Relaxed point defects in Pr4AgLiO8 (Cmmm)

Each is one defect in a periodic cell, named by the atoms that it adds and removes. Nearby atoms may have rearranged, and its site needn't be the most stable one. Unless it was free, the lattice is the bulk crystal's, which may come from another functional.

One O vacancy (Ag6Li6O47Pr24), relaxed in r2SCAN:
83
Lattice="0 0 11.4369 -6.1464 8.5775 5.7184 0 -17.1551 -11.4369" pbc="T T T"
Ag 0 -17.046 -11.365
Li 0 -14.113 -8.417
O 0 -15.757 -7.406
O 0 -12.777 -7.128
Ag 0 -17.096 -5.815
Pr -1.861 -14.283 -5.71
Ag 0 -11.389 -5.694
O 0 -15.634 -4.43
O 0 -12.826 -4.303
O -3.052 -10.019 -4.312
O -3.201 -7.142 -4.296
O 0 -7.105 -4.307
O 0 -10.005 -4.242
Li 0 -14.313 -2.895
Pr -1.826 -11.448 -2.89
Pr -1.859 -5.73 -2.874
Pr -4.294 -8.662 -2.833
Li 0 -8.578 -2.843
O 0 -12.809 -1.465
O 0 -4.395 -1.455
O 0 -15.597 -1.412
O -3.051 -10.021 -1.436
O -3.058 -7.158 -1.42
O 0 -7.195 -1.426
O -3.05 -4.278 -1.446
O 0 -10.023 -1.314
Pr -1.861 -14.252 -0.106
Ag 0 -11.499 0.032
Pr -1.835 -8.579 0.016
Ag 0 -5.764 -0.023
Pr -4.285 -5.705 0.008
Pr -1.793 -2.819 -0.046
O 0 -13.085 1.358
O -3.08 -12.852 1.41
O -3.095 -10.001 1.434
O 0 -7.18 1.422
O -3.087 -7.148 1.432
O -3.059 -4.283 1.409
O 0 -4.302 1.363
O -3.094 -1.442 1.407
O -2.945 1.436 1.423
O 0 -10.138 1.514
O 0 -1.343 1.548
Pr -1.814 -5.724 2.822
Pr -4.321 -2.871 2.829
Li 0 -2.854 2.825
Pr -4.287 2.848 2.844
Pr -1.854 -11.422 2.857
Pr -4.355 -8.599 2.883
Li 0 -8.586 2.885
Pr -1.853 -0.085 2.886
O -3.056 -9.989 4.278
O -3.044 -7.146 4.262
O 0 -7.113 4.296
O -3.045 -4.279 4.257
O 0 -4.297 4.268
O -3.096 -1.443 4.283
O 0 -1.45 4.32
O -3.089 1.419 4.298
O -3.097 4.3 4.272
O 0 -9.949 4.359
Pr -4.286 -5.675 5.613
Pr -1.849 -8.553 5.717
Ag 0 -5.693 5.699
Pr -1.818 -2.847 5.718
Pr -4.312 -0.001 5.734
Pr -4.353 5.759 5.673
O -3.067 -4.275 7.128
O 0 -4.25 7.096
O 0 -1.289 7.083
O -3.088 4.295 7.127
O -3.051 -1.424 7.152
O -3.059 1.43 7.15
Pr -4.332 2.853 8.54
Li 0 -2.933 8.571
Pr -4.292 -2.844 8.575
Pr -1.792 -0.022 8.601
O 0 -1.574 9.861
O -3.091 -1.412 9.997
O -3.103 1.431 9.98
O -3.101 4.298 9.975
Pr -4.297 0.025 11.435
Pr -4.328 5.73 11.437
